Relaxed structures from a DFT study of one H2O molecule in amorphous SiO2 with one OH group to six Si (modelled as Si36O75H6)

They can include metastable forms, forms that only their symmetry keeps from distorting, and reference structures, such as a clean host or a free molecule. Many lattices were held, and may come from another functional. Learned potentials proposed many of the starting structures, and made any amorphous part.

A cell of the film with one added H2O (8 H, 76 O and 36 Si atoms), relaxed in r2SCAN+rVV10:
120
Lattice="12.1212 -0.1404 -0.359 -0.1419 11.7578 -0.3131 -0.3611 -0.3112 11.8695" pbc="T T T"
O 7.939 0.891 -0.163
O 9.263 9.548 -0.22
O 0.408 0.036 0.008
Si 1.921 0.57 0.188
Si 7.591 4.295 0.24
O 10.487 1.373 0.302
O 8.78 3.285 0.645
O 7.923 5.825 0.606
O 1.767 2.078 0.742
Si 8.981 1.68 0.787
Si 2.211 3.62 0.767
O 2.533 11.327 0.909
O 6.268 3.743 0.97
O 3.449 7.702 1.154
Si 9.755 9.214 1.281
O 11.37 9.255 1.326
O 3.707 3.613 1.355
O 1.272 4.586 1.663
O 9.381 7.704 1.72
Si 5.073 4.204 1.935
Si 8.031 6.832 1.871
O 6.848 7.952 1.888
O 5.026 5.807 1.972
O 8.825 1.182 2.311
O 0.46 7.073 2.256
O 9.101 10.3 2.275
Si 2.137 10.946 2.449
Si 3.972 6.932 2.469
Si 0.232 8.613 2.701
O 1.63 9.421 2.655
Si 1.224 5.75 2.791
O 5.819 10.252 2.758
O 1.085 0.208 3.136
Si 6.152 8.72 3.133
O 8.044 5.866 3.175
O 2.733 6.201 3.209
Si 9.281 -0.018 3.323
O 5.349 3.64 3.41
O 3.398 11.117 3.415
O 4.756 7.941 3.458
O 5.532 1.039 3.654
Si 4.978 11.269 3.704
O 10.803 0.292 3.798
O 11.672 8.502 3.812
O 0.314 2.548 4.073
O 0.44 5.179 4.074
H 7.953 6.21 4.074
Si 0.197 0.948 4.246
O 3.26 2.35 4.313
Si 4.88 2.378 4.279
O 7.152 8.668 4.397
O 8.299 -0.091 4.598
H 8.392 2.976 4.551
H 8.21 0.806 5.015
H 2.827 1.863 5.029
Si 0.215 3.878 4.988
O 8.251 2.446 5.35
O 10.836 3.737 5.261
Si 11.169 8.676 5.326
O 5.147 10.941 5.278
O 9.581 9.016 5.398
O 0.827 0.592 5.704
H 7.352 2.663 5.66
Si 8.035 8.676 5.733
H 6.03 10.856 5.665
O 5.476 2.598 5.778
O 11.45 7.305 6.137
O 1.316 3.909 6.176
O 7.931 7.149 6.292
O -0.101 10 6.368
O 4.682 4.992 6.703
Si 0.37 11.492 6.726
Si 10.336 4.002 6.778
O 8.907 4.761 6.826
O 7.379 9.705 6.82
Si 4.825 3.413 7.022
H 5.295 5.606 7.132
O 3.354 2.776 7.327
O 11.465 4.998 7.429
O 11.441 0.291 7.53
Si 8.453 6.183 7.483
Si 1.908 3.484 7.613
Si 11.311 6.596 7.587
O 10.35 2.673 7.688
O 1.87 -0.226 7.92
O 9.795 6.829 8.143
O 5.867 3.173 8.232
Si 11.52 1.727 8.278
O 0.866 2.486 8.342
Si 7.189 9.796 8.436
O 7.212 6.001 8.494
O 2.229 4.691 8.653
O 5.847 9.029 8.948
O 3.542 10.225 8.921
O 7.048 11.35 8.929
O 0.289 7.294 8.97
Si 2.095 10.907 9.047
O 8.477 9.054 9.079
H 7.253 5.365 9.229
O 0.927 9.829 9.337
Si 5.642 3.105 9.823
O 11.313 1.519 9.863
Si 4.676 9.631 9.905
O 9.836 11.028 9.912
Si 0.347 8.506 10.041
Si 2.849 4.649 10.146
O 4.257 3.841 10.187
O 10.949 8.624 10.152
Si 9.571 9.459 10.195
O 5.643 1.558 10.265
O 6.899 3.909 10.506
O 2.273 0.218 10.593
Si 6.484 0.217 10.587
O 3.102 6.142 10.673
O 5.324 10.827 10.803
Si 10.895 0.383 10.936
O 4.006 8.549 10.875
O 1.821 3.884 11.127
O 1.367 8.081 11.22
Si 2.884 7.541 11.441

A cell of the film with one added H2O (8 H, 76 O and 36 Si atoms), relaxed in r2SCAN+rVV10:
120
Lattice="12.1212 -0.1404 -0.359 -0.1419 11.7578 -0.3131 -0.3611 -0.3112 11.8695" pbc="T T T"
O 7.914 0.931 -0.201
O 9.277 9.677 -0.216
O 0.417 0.034 0.013
Si 1.925 0.588 0.185
Si 7.591 4.313 0.246
O 10.482 1.356 0.27
O 8.801 3.306 0.621
O 7.92 5.829 0.641
Si 8.981 1.699 0.724
O 1.746 2.1 0.719
Si 2.201 3.639 0.76
O 2.532 11.361 0.925
O 6.285 3.726 0.984
O 3.466 7.675 1.178
O 3.701 3.604 1.336
Si 9.753 9.277 1.273
O 11.369 9.292 1.331
O 1.26 4.588 1.675
O 9.365 7.763 1.65
Si 5.07 4.159 1.943
Si 8.049 6.857 1.9
O 6.84 7.954 1.91
O 5.025 5.76 2.021
O 8.816 1.231 2.268
O 0.45 7.086 2.261
O 9.114 10.358 2.292
Si 3.974 6.896 2.497
Si 2.107 10.967 2.451
Si 0.219 8.629 2.701
O 1.621 9.435 2.653
Si 1.206 5.758 2.797
O 5.76 10.202 2.796
O 1.038 0.217 3.13
H 8.429 2.861 3.231
O 2.714 6.189 3.226
Si 6.143 8.675 3.175
Si 9.272 0.052 3.315
O 8.106 6.102 3.305
O 5.349 3.539 3.389
O 3.352 11.155 3.435
H 8.205 5.125 3.467
O 4.753 7.887 3.505
O 10.773 0.347 3.841
O 5.62 0.944 3.783
O 11.655 8.519 3.81
Si 4.924 11.192 3.766
O 8.43 3.582 3.881
O 0.3 2.567 4.089
O 0.41 5.191 4.08
Si 0.185 0.965 4.26
O 3.306 2.244 4.327
Si 4.93 2.317 4.33
H 9.305 3.55 4.309
O 7.125 8.705 4.445
H 7.464 0.633 4.471
O 8.271 0.102 4.577
H 2.88 1.744 5.038
Si 0.23 3.895 5.008
O 10.849 3.745 5.317
Si 11.163 8.672 5.331
O 5.049 10.818 5.331
O 9.568 8.958 5.434
O 0.833 0.598 5.703
O 5.505 2.552 5.815
Si 8.014 8.631 5.769
H 5.903 10.65 5.758
O 11.533 7.319 6.139
O 1.336 3.929 6.183
O 7.859 7.159 6.418
O -0.135 10.025 6.361
O 4.557 4.969 6.547
H 5.252 5.636 6.59
Si 0.366 11.501 6.727
O 7.37 9.715 6.826
Si 10.388 4.053 6.852
O 8.949 4.775 6.878
Si 4.834 3.436 6.983
O 3.375 2.785 7.345
O 11.449 0.325 7.527
O 11.533 5.034 7.465
Si 1.941 3.503 7.619
Si 8.481 6.196 7.553
Si 11.369 6.637 7.598
O 10.375 2.706 7.73
O 1.867 -0.23 7.92
O 9.851 6.877 8.123
O 5.855 3.33 8.227
Si 11.553 1.748 8.29
O 0.892 2.508 8.342
Si 7.188 9.801 8.44
O 2.251 4.714 8.655
O 7.34 6.006 8.659
O 3.514 10.192 8.929
O 7.05 11.362 8.914
O 0.33 7.326 9.002
O 5.845 9.046 8.969
O 8.475 9.064 9.092
Si 2.086 10.91 9.052
H 7.357 5.3 9.326
O 0.893 9.865 9.36
Si 5.634 3.167 9.805
O 9.88 11.042 9.843
O 11.362 1.537 9.875
Si 4.67 9.647 9.919
Si 0.352 8.534 10.079
O 5.645 1.6 10.184
O 4.253 3.871 10.235
Si 2.852 4.688 10.156
O 10.945 8.625 10.183
Si 9.581 9.488 10.185
Si 6.464 0.256 10.54
O 6.903 3.927 10.516
O 2.284 0.229 10.594
O 3.095 6.189 10.665
O 5.294 10.886 10.775
Si 10.919 0.381 10.913
O 4.026 8.584 10.93
O 1.808 3.936 11.133
O 1.385 8.133 11.258
Si 2.897 7.568 11.47

A cell of the film with one added H2O (8 H, 76 O and 36 Si atoms), relaxed in r2SCAN+rVV10:
120
Lattice="12.1212 -0.1404 -0.359 -0.1419 11.7578 -0.3131 -0.3611 -0.3112 11.8695" pbc="T T T"
O 9.324 9.743 -0.129
O 7.908 0.944 -0.039
O 0.409 0.056 0.062
O 10.488 1.473 0.147
Si 1.931 0.571 0.23
Si 7.626 4.403 0.196
O 8.815 3.39 0.597
O 7.925 5.938 0.582
Si 9.034 1.789 0.748
O 1.807 2.08 0.782
Si 2.242 3.625 0.769
O 6.285 3.835 0.875
O 2.525 11.314 0.95
O 3.46 7.688 1.238
O 3.741 3.644 1.343
Si 9.788 9.337 1.359
O 11.402 9.297 1.4
O 1.3 4.601 1.651
O 9.341 7.837 1.75
Si 5.122 4.213 1.906
Si 8.017 6.921 1.878
O 6.806 8.012 1.95
O 5.051 5.806 2.061
O 0.491 7.09 2.244
O 9.034 1.335 2.291
O 9.19 10.445 2.369
Si 2.107 10.961 2.486
Si 3.981 6.915 2.554
Si 0.253 8.61 2.747
O 1.65 9.427 2.736
Si 1.227 5.755 2.787
O 5.732 10.257 2.917
O 1.015 0.2 3.128
O 8.068 5.914 3.142
Si 6.128 8.728 3.238
O 5.482 3.546 3.311
O 2.727 6.178 3.266
Si 9.377 0.161 3.353
O 3.337 11.221 3.47
O 4.753 7.91 3.567
O 11.679 8.437 3.85
O 5.639 0.993 3.88
Si 4.888 11.257 3.88
O 10.837 0.378 4.009
O 0.388 5.191 4.039
O 0.412 2.565 4.122
H 8.02 6.199 4.063
H 7.418 0.636 4.25
Si 0.26 0.972 4.311
O 3.355 2.374 4.281
Si 4.975 2.416 4.313
O 8.277 0.265 4.536
O 7.175 8.71 4.461
H 2.899 1.926 5.008
Si 0.247 3.914 4.999
O 10.883 3.705 5.301
Si 11.191 8.676 5.361
O 9.608 9.046 5.441
O 5.017 10.925 5.442
O 0.985 0.574 5.71
O 5.535 2.803 5.774
Si 8.068 8.651 5.79
H 5.711 11.418 5.962
O 1.367 4.045 6.162
O 8.012 7.08 6.225
O 11.464 7.326 6.208
H 7.793 0.499 6.306
O -0.036 10 6.346
Si 0.455 11.48 6.72
Si 10.392 3.998 6.812
O 8.931 4.691 6.834
O 7.049 0.628 6.922
H 6.836 1.571 6.888
O 4.757 5.155 6.871
Si 4.877 3.554 7.04
O 7.457 9.594 6.957
O 3.403 2.9 7.288
H 5.439 5.697 7.3
O 11.497 0.311 7.451
O 11.5 5.002 7.465
Si 8.468 6.131 7.453
Si 1.95 3.575 7.592
Si 11.316 6.597 7.644
O 10.379 2.659 7.708
O 1.768 11.503 7.663
Si 11.596 1.727 8.227
O 5.91 3.175 8.227
O 9.781 6.779 8.166
O 0.914 2.525 8.251
O 7.187 5.986 8.421
Si 7.236 9.739 8.557
O 2.244 4.744 8.681
O 3.533 10.158 9.005
O 0.273 7.283 9.051
O 5.867 9.013 9.06
Si 2.102 10.872 9.107
O 7.15 11.27 9.113
H 7.215 5.384 9.189
O 8.503 8.973 9.223
O 0.905 9.821 9.394
O 11.463 1.485 9.81
Si 5.692 3.123 9.819
O 9.928 11.012 9.84
Si 4.692 9.629 9.999
Si 0.359 8.494 10.121
O 4.292 3.845 10.166
Si 2.884 4.656 10.166
O 5.725 1.578 10.264
O 10.972 8.6 10.277
Si 9.619 9.48 10.264
O 6.942 3.985 10.458
O 2.285 0.199 10.638
Si 6.512 0.221 10.668
O 3.14 6.129 10.753
Si 10.946 0.392 10.878
O 5.295 10.872 10.866
O 4.054 8.544 10.992
O 1.852 3.857 11.117
O 1.41 8.076 11.273
Si 2.921 7.53 11.521

A cell of the film with one added H2O (8 H, 76 O and 36 Si atoms), relaxed in r2SCAN+rVV10:
120
Lattice="12.1212 -0.1404 -0.359 -0.1419 11.7578 -0.3131 -0.3611 -0.3112 11.8695" pbc="T T T"
O 9.273 9.698 -0.221
O 7.879 0.817 -0.077
Si 1.884 0.571 0.155
O 10.462 1.413 0.168
Si 7.58 4.359 0.174
O 8.751 3.316 0.529
O 7.94 5.878 0.567
Si 8.975 1.721 0.7
O 1.758 2.077 0.721
Si 2.198 3.621 0.706
O 6.253 3.808 0.893
O 2.481 11.306 0.869
O 3.423 7.663 1.156
O 3.693 3.637 1.292
Si 9.744 9.325 1.277
O 11.36 9.304 1.314
O 1.26 4.609 1.584
O 9.331 7.817 1.684
Si 8.03 6.877 1.842
Si 5.066 4.191 1.893
O 6.797 7.942 1.893
O 5.004 5.787 2.034
O 0.42 7.085 2.196
O 8.929 1.3 2.259
O 9.13 10.418 2.29
Si 2.082 10.94 2.406
Si 3.934 6.909 2.486
Si 1.179 5.756 2.725
Si 0.199 8.616 2.673
O 1.61 9.408 2.652
O 5.758 10.224 2.771
O 1.006 0.18 3.077
O 8.103 5.9 3.128
Si 6.106 8.694 3.143
O 2.672 6.197 3.205
Si 9.303 0.124 3.31
O 5.384 3.537 3.315
O 3.338 11.163 3.371
O 4.708 7.924 3.479
Si 4.9 11.212 3.726
O 5.61 0.956 3.756
O 11.621 8.481 3.779
O 10.797 0.345 3.902
O 0.366 2.549 4.023
O 0.365 5.178 3.987
H 7.994 6.192 4.041
Si 0.21 0.957 4.23
O 3.313 2.28 4.267
Si 4.934 2.346 4.275
H 7.445 0.67 4.371
O 7.114 8.686 4.403
O 8.259 0.167 4.545
Si 0.233 3.883 4.923
H 2.873 1.832 5.004
O 10.868 3.682 5.231
Si 11.133 8.707 5.291
O 5.004 10.826 5.292
O 9.547 9.072 5.386
O 0.916 0.592 5.652
O 5.528 2.621 5.743
Si 8.015 8.665 5.727
H 5.856 10.707 5.734
O 1.358 3.982 6.087
O 11.402 7.355 6.134
O 7.968 7.118 6.229
O -0.102 10.025 6.295
Si 10.395 4.027 6.729
Si 0.399 11.502 6.665
O 8.93 4.713 6.769
O 4.809 5.019 6.751
O 7.336 9.651 6.846
Si 4.9 3.421 6.991
O 3.393 2.832 7.242
H 5.46 5.574 7.211
O 11.456 0.336 7.422
O 11.506 5.036 7.361
Si 8.45 6.136 7.423
Si 1.956 3.539 7.52
Si 11.296 6.622 7.569
O 1.725 11.511 7.591
O 10.394 2.713 7.672
O 9.77 6.778 8.13
Si 11.592 1.746 8.204
O 0.911 2.516 8.213
O 5.89 3.087 8.219
O 7.18 5.952 8.394
Si 7.15 9.744 8.467
O 2.235 4.725 8.594
H 8.344 1.06 8.885
H 8.888 2.498 8.892
O 3.51 10.186 8.919
O 0.261 7.306 8.966
O 5.812 8.984 8.983
Si 2.074 10.891 9.036
O 7 11.303 8.959
O 8.452 9.026 9.105
H 7.192 5.349 9.162
O 0.893 9.829 9.336
O 8.484 1.828 9.461
O 11.443 1.51 9.785
Si 5.65 3.095 9.805
O 9.862 11.036 9.779
Si 4.639 9.612 9.923
Si 0.322 8.508 10.049
O 4.243 3.827 10.115
Si 2.843 4.638 10.094
O 10.923 8.618 10.163
Si 9.568 9.494 10.177
O 5.629 1.57 10.328
O 6.85 4.014 10.449
O 2.255 0.215 10.568
Si 6.453 0.214 10.628
O 3.075 6.121 10.668
Si 10.888 0.408 10.832
O 5.271 10.823 10.806
O 3.975 8.533 10.898
O 1.805 3.85 11.051
O 1.342 8.066 11.221
Si 2.856 7.513 11.444
O 0.008 -0.264 11.838

A cell of the film with one added H2O (8 H, 76 O and 36 Si atoms), relaxed in r2SCAN+rVV10:
120
Lattice="11.6697 0.0801 -0.1627 0.0801 11.7104 -0.3259 -0.1618 -0.3244 12.2447" pbc="T T T"
O 9.52 11.68 -0.402
O 7.994 6.921 -0.189
O 1.957 2.79 -0.084
Si 1.692 1.237 0.237
Si 1.946 4.383 0.163
O 1.66 8.518 0.175
O 0.122 0.97 0.331
O 9.603 2.531 0.493
Si 5.357 2.565 0.494
O 6.955 2.66 0.677
O 4.877 1.036 0.781
Si 10.297 1.073 0.761
Si 8.271 7.05 1.391
O 2.399 0.763 1.612
O 4.613 3.514 1.561
O 2.214 4.689 1.724
O 9.689 6.303 1.715
Si 1.317 8.579 1.767
O 4.291 10.605 1.868
Si 3.952 0.464 1.995
O 8.454 8.563 1.988
O 0.357 9.861 2.001
O 0.557 7.181 2.113
O 7.003 6.367 2.16
O 10.333 0.797 2.352
Si 3.648 4.467 2.442
O 4.388 5.874 2.595
O 5.279 8.32 2.65
Si 10.914 6.724 2.716
O 2.661 8.702 2.667
H 0.427 10.415 2.792
Si 4.106 9.39 2.921
Si 5.658 6.78 2.965
O 4.261 1.216 3.372
Si 9.02 8.788 3.507
O 11.278 5.428 3.589
O 10.39 7.935 3.666
Si 10.725 1.28 3.841
O 11.062 2.857 3.846
O 3.356 3.717 3.834
O 9.267 10.322 3.891
O 4.236 9.931 4.45
O 0.401 0.378 4.476
Si 3.808 2.303 4.465
Si 10.742 4.268 4.558
O 5.91 6.578 4.553
O 7.962 8.191 4.553
O 7.051 -0.033 4.902
O 9.532 1.022 4.906
O 9.15 4.396 4.903
Si 8.681 11.437 4.919
O 2.567 1.728 5.314
O 5.123 2.537 5.348
H 6.357 0.147 5.549
Si 7.015 7.311 5.486
Si 1.447 0.637 5.704
O 2.245 10.948 5.779
Si 3.78 10.418 5.922
O 11.54 4.383 5.968
Si 8.351 4.682 6.304
O 7.82 6.197 6.306
O 7.142 3.651 6.532
O 6.325 8.325 6.508
O 8.869 11.003 6.479
Si 5.585 3.293 6.686
O 4.619 -0.038 6.786
O 0.63 1.246 6.943
O 4.666 4.618 6.854
O 3.963 9.239 7.022
O 9.409 4.531 7.513
Si 11.019 4.569 7.493
Si 5.213 8.401 7.662
O 11.071 10.302 7.748
Si 9.757 11.25 7.804
O 5.374 2.236 7.9
O 2.453 5.785 7.853
O 1.07 8.131 7.874
Si 4.039 5.502 8.052
O 4.729 6.947 8.129
Si 4.729 0.794 8.204
O 10.099 1.109 8.162
O 11.557 5.922 8.154
Si -0.09 1.664 8.318
O 11.553 3.333 8.383
Si 1.266 6.651 8.522
Si 0.635 9.488 8.65
O 1.913 10.483 8.677
O 3.263 0.947 8.885
O 5.939 9.107 8.915
O 5.653 -0.002 9.247
O 9.063 7.799 9.182
O 8.958 10.935 9.174
H 7.961 6.572 9.297
H 8.626 8.658 9.284
O 4.285 4.6 9.357
O 7.33 5.842 9.55
O 0.73 1.093 9.577
Si 2.073 0.208 9.683
Si 5.757 10.389 9.877
H 9.614 7.682 9.983
O 1.52 6.872 10.116
O 0.259 9.151 10.2
O 4.398 10.094 10.674
O 7.957 1.398 10.754
O 7.039 10.613 10.843
Si 8.276 -0.197 10.896
Si 4.432 4.321 10.922
H 11.543 4.271 11.11
Si 7.232 5.426 11.089
Si 0.644 7.845 11.094
O 4.762 2.744 11.247
H 3.928 10.768 11.182
O 2.272 0.078 11.291
O 10.868 7.27 11.315
O 8.067 4.037 11.36
O 5.673 5.179 11.51
O 3.02 4.714 11.598
H 10.919 6.408 11.764
Si 8.066 2.534 11.928
O 0.336 4.663 11.979

A cell of the film with one added H2O (8 H, 76 O and 36 Si atoms), relaxed in r2SCAN+rVV10:
120
Lattice="11.6697 0.0801 -0.1627 0.0801 11.7104 -0.3259 -0.1618 -0.3244 12.2447" pbc="T T T"
O 9.542 11.683 -0.413
O 7.972 6.953 -0.161
Si 1.685 1.293 0.232
Si 1.959 4.423 0.175
O 1.629 8.518 0.184
O 0.117 1.026 0.327
Si 5.349 2.595 0.529
O 9.586 2.521 0.581
O 6.943 2.696 0.727
O 4.889 1.052 0.812
Si 10.301 1.063 0.781
H 6.741 11.545 1.032
Si 8.262 7.072 1.416
O 2.387 0.849 1.62
O 4.593 3.527 1.597
H 7.671 10.482 1.641
O 2.196 4.699 1.746
O 9.66 6.295 1.738
Si 1.283 8.571 1.773
O 7.271 11.35 1.82
O 4.203 10.628 1.868
Si 3.921 0.495 2.011
O 8.486 8.589 2.019
O 0.304 9.835 2.027
O 0.53 7.168 2.126
O 6.986 6.418 2.196
O 10.38 0.743 2.359
Si 3.623 4.477 2.478
O 4.373 5.88 2.633
O 5.236 8.351 2.615
Si 10.902 6.684 2.729
O 2.62 8.703 2.684
H 0.4 10.398 2.808
Si 4.057 9.41 2.927
Si 5.623 6.824 2.98
O 4.269 1.228 3.389
O 11.28 5.372 3.566
Si 9.058 8.777 3.557
O 10.37 7.849 3.732
Si 10.771 1.238 3.842
O 11.126 2.812 3.832
H 6.883 -0.032 3.936
O 3.314 3.709 3.856
O 9.389 10.296 3.926
O 0.439 0.335 4.486
Si 3.802 2.305 4.49
Si 10.763 4.21 4.539
O 4.22 9.943 4.453
O 5.861 6.669 4.574
O 7.927 8.266 4.567
O 7.09 -0.053 4.895
O 9.582 1.014 4.915
O 9.167 4.295 4.887
Si 8.722 11.428 4.903
O 2.581 1.7 5.344
O 5.117 2.586 5.349
Si 7.009 7.345 5.495
Si 1.461 0.607 5.731
O 2.236 10.912 5.812
Si 3.786 10.406 5.946
O 11.536 4.364 5.96
O 7.862 6.182 6.193
Si 8.355 4.659 6.253
O 8.85 11.014 6.469
O 7.141 3.662 6.558
O 6.386 8.289 6.612
Si 5.577 3.301 6.704
O 4.56 -0.047 6.855
O 4.681 4.646 6.88
O 0.63 1.242 6.952
O 3.983 9.191 7.006
O 9.395 4.594 7.505
Si 11.018 4.581 7.477
Si 5.226 8.403 7.716
O 11.038 10.322 7.776
Si 9.719 11.271 7.804
O 5.351 2.252 7.915
O 2.451 5.829 7.851
O 1.041 8.162 7.883
O 10.074 1.13 8.138
Si 4.031 5.521 8.073
O 11.551 5.942 8.12
Si 4.699 0.812 8.231
Si 11.558 1.75 8.151
O 4.745 6.95 8.207
O 11.522 3.344 8.378
Si 1.256 6.682 8.524
Si 0.611 9.514 8.674
O 1.893 10.507 8.7
O 3.227 1.002 8.909
O 5.896 9.154 8.967
H 8.244 5.587 9.083
O 8.907 10.992 9.166
O 5.596 0.047 9.323
O 4.235 4.593 9.37
O 0.689 1.107 9.59
O 7.426 5.79 9.558
Si 2.046 0.242 9.692
Si 5.725 10.428 9.933
O 1.477 6.878 10.121
O 0.231 9.159 10.215
O 7.959 1.431 10.808
O 4.397 10.111 10.775
Si 8.27 -0.174 10.906
Si 4.437 4.354 10.934
O 7.013 10.674 10.901
Si 7.274 5.43 11.122
Si 0.588 7.843 11.11
H -0.052 4.3 11.203
H 3.838 10.791 11.176
O 2.26 0.109 11.301
O 4.772 2.785 11.283
O 8.108 4.058 11.444
O 10.835 7.262 11.353
O 5.695 5.232 11.459
O 3.053 4.771 11.653
H 10.912 6.421 11.833
Si 8.072 2.544 11.997
O 0.353 4.698 11.986
O 1.814 2.511 12.131

A cell of the film with one added H2O (8 H, 76 O and 36 Si atoms), relaxed in r2SCAN+rVV10:
120
Lattice="11.6697 0.0801 -0.1627 0.0801 11.7104 -0.3259 -0.1618 -0.3244 12.2447" pbc="T T T"
O 9.521 11.665 -0.388
O 7.93 6.911 -0.206
H 11.069 6.989 -0.136
O 1.93 2.863 -0.014
O 0.487 5.121 -0.046
O 1.669 8.48 0.165
O 0.077 1.043 0.313
Si 1.649 1.309 0.26
Si 1.902 4.454 0.264
Si 5.282 2.556 0.513
O 9.526 2.511 0.563
O 6.879 2.599 0.718
O 4.774 1.025 0.753
Si 10.274 1.067 0.776
Si 8.248 7.084 1.369
O 4.581 3.498 1.602
O 9.678 6.343 1.638
O 2.318 0.81 1.656
O 2.217 4.709 1.829
Si 1.314 8.59 1.753
O 4.208 10.606 1.847
Si 3.866 0.466 1.995
O 8.439 8.597 1.962
O 0.386 9.897 1.962
O 0.508 7.228 2.124
O 7.016 6.394 2.188
O 10.342 0.754 2.355
Si 3.654 4.467 2.506
O 4.418 5.863 2.626
O 5.264 8.331 2.586
Si 10.872 6.724 2.693
O 2.646 8.676 2.676
H 0.473 10.472 2.737
Si 4.084 9.384 2.9
Si 5.656 6.811 2.973
O 4.269 1.211 3.35
O 11.236 5.396 3.504
Si 8.992 8.824 3.49
O 10.297 7.88 3.683
Si 10.769 1.252 3.826
O 11.13 2.824 3.796
O 3.402 3.716 3.904
O 9.328 10.342 3.877
O 0.438 0.329 4.441
O 4.254 9.913 4.427
Si 3.833 2.271 4.474
Si 10.742 4.229 4.484
O 7.87 8.343 4.532
O 5.878 6.669 4.573
O 9.137 4.291 4.805
O 7.11 -0.027 4.907
O 9.586 1.036 4.91
Si 8.741 11.447 4.923
O 2.595 1.675 5.305
O 5.158 2.463 5.35
H 6.407 0.129 5.55
Si 7.025 7.373 5.476
Si 1.47 0.589 5.683
O 2.256 10.898 5.772
O 11.502 4.407 5.898
Si 3.795 10.378 5.908
O 7.932 6.227 6.134
Si 8.356 4.678 6.181
O 7.1 3.733 6.485
O 8.944 11.024 6.481
O 6.393 8.283 6.624
Si 5.581 3.255 6.678
O 4.623 -0.073 6.769
O 0.639 1.22 6.893
O 4.577 4.513 6.863
O 3.981 9.177 6.981
O 9.374 4.539 7.435
Si 10.996 4.603 7.432
Si 5.189 8.331 7.686
O 2.39 5.761 7.838
O 11.138 10.337 7.754
Si 9.823 11.287 7.812
O 5.469 2.184 7.89
O 1.139 8.178 7.881
Si 3.963 5.436 8.038
O 11.49 6.029 7.971
O 4.703 6.856 8.079
Si 4.819 0.738 8.19
O 10.167 1.146 8.18
Si -0.021 1.704 8.277
O -0.057 3.297 8.428
Si 1.219 6.669 8.48
Si 0.697 9.526 8.669
O 1.973 10.514 8.726
O 3.405 0.914 8.96
O 5.778 8.998 9.02
O 5.812 -0.104 9.128
H 8.145 5.454 9.079
O 9.025 10.977 9.173
O 4.18 4.565 9.371
O 0.853 1.18 9.513
O 7.329 5.705 9.539
Si 2.151 0.243 9.725
Si 5.798 10.365 9.86
O 1.39 6.813 10.095
O 10.233 4.943 10.155
O 0.276 9.154 10.197
H 10.177 5.893 10.389
H 9.531 4.487 10.654
O 4.433 10.346 10.704
O 7.92 1.366 10.794
O 7.088 10.548 10.819
Si 8.302 -0.23 10.891
Si 4.347 4.34 10.942
Si 7.159 5.397 11.114
Si 0.607 7.843 11.1
H 11.468 4.723 11.208
O 2.235 0.155 11.334
O 4.721 2.776 11.276
O 7.979 3.998 11.439
O 10.825 7.331 11.402
H 4.318 11.037 11.373
O 5.593 5.237 11.476
O 2.983 4.763 11.674
Si 7.994 2.47 11.989

A cell of the film with one added H2O (8 H, 76 O and 36 Si atoms), relaxed in r2SCAN+rVV10:
120
Lattice="11.6697 0.0801 -0.1627 0.0801 11.7104 -0.3259 -0.1618 -0.3244 12.2447" pbc="T T T"
O 9.568 11.736 -0.4
O 7.987 6.97 -0.205
H 3.461 7.909 -0.207
O 4.403 8.147 -0.21
O 2.069 2.792 -0.1
O 1.619 8.498 0.147
Si 1.993 4.379 0.155
Si 1.733 1.251 0.26
O 0.156 1.078 0.434
Si 5.402 2.617 0.502
O 9.624 2.587 0.52
O 6.992 2.756 0.725
O 4.949 1.091 0.762
Si 10.312 1.127 0.792
Si 8.255 7.091 1.379
O 4.634 3.582 1.537
O 2.466 0.779 1.621
O 2.214 4.697 1.721
O 9.67 6.341 1.715
Si 1.306 8.597 1.754
O 4.366 10.62 1.859
Si 4.031 0.474 1.95
O 8.427 8.595 1.994
O 0.35 9.881 1.974
O 6.972 6.398 2.115
O 0.554 7.201 2.135
O 10.292 0.82 2.378
Si 3.655 4.495 2.439
O 4.36 5.923 2.591
O 2.679 8.734 2.603
Si 10.893 6.756 2.722
O 5.3 8.351 2.771
H 0.414 10.441 2.76
Si 4.115 9.427 2.919
Si 5.653 6.793 2.975
O 4.362 1.248 3.322
Si 8.993 8.812 3.513
O 11.227 5.455 3.605
O 10.376 7.977 3.661
O 3.394 3.724 3.823
Si 10.688 1.295 3.866
O 11.04 2.873 3.872
O 9.22 10.346 3.902
Si 3.848 2.292 4.422
O 4.162 9.998 4.444
O 0.356 0.383 4.501
O 5.95 6.502 4.543
Si 10.708 4.285 4.569
O 7.957 8.178 4.561
O 7.005 -0.009 4.92
O 9.486 1.047 4.921
O 9.115 4.389 4.93
Si 8.635 11.46 4.931
O 2.588 1.683 5.213
O 5.124 2.529 5.363
Si 6.999 7.301 5.485
H 6.311 0.149 5.572
Si 1.443 0.662 5.69
O 2.199 10.972 5.827
Si 3.736 10.435 5.94
O 11.492 4.415 5.988
Si 8.317 4.689 6.319
O 7.812 6.213 6.344
O 6.268 8.313 6.474
O 8.831 11.017 6.485
O 7.113 3.667 6.587
Si 5.551 3.288 6.706
O 4.589 -0.042 6.83
O 4.634 4.622 6.844
O 0.688 1.374 6.915
O 3.921 9.226 7.007
Si 10.991 4.596 7.514
O 9.368 4.584 7.559
Si 5.185 8.415 7.656
O 11.063 10.327 7.709
O 2.418 5.803 7.836
Si 9.759 11.293 7.778
O 5.333 2.24 7.924
O 1.037 8.147 7.855
O 10.115 1.15 8.049
Si 4.005 5.517 8.032
O 4.708 6.954 8.141
Si 4.693 0.794 8.249
O 11.518 5.959 8.162
Si -0.076 1.7 8.29
O 11.528 3.368 8.409
Si 1.242 6.677 8.513
Si 0.602 9.501 8.642
O 1.894 10.468 8.704
O 3.223 0.955 8.914
O 5.915 9.139 8.887
H 8.234 5.667 9.03
O 9.018 11.041 9.175
O 5.604 0.016 9.311
O 4.241 4.604 9.335
O 0.698 1.085 9.55
O 7.411 5.844 9.509
Si 2.043 0.196 9.714
Si 5.775 10.39 9.913
O 1.499 6.895 10.107
O 0.172 9.128 10.172
O 7.955 1.434 10.796
O 4.47 10.176 10.807
O 7.101 10.614 10.822
Si 8.312 -0.165 10.901
Si 4.458 4.355 10.893
Si 7.283 5.464 11.069
Si 0.553 7.829 11.076
O 4.858 2.815 11.242
H -0.012 4.207 11.16
O 2.187 0.051 11.305
O 10.832 7.205 11.335
H 4.375 9.306 11.275
O 8.089 4.076 11.361
O 5.681 5.313 11.399
O 3.075 4.761 11.625
H 10.935 6.358 11.801
H 4.74 7.029 11.783
O 0.384 4.629 11.936
Si 8.089 2.574 11.955
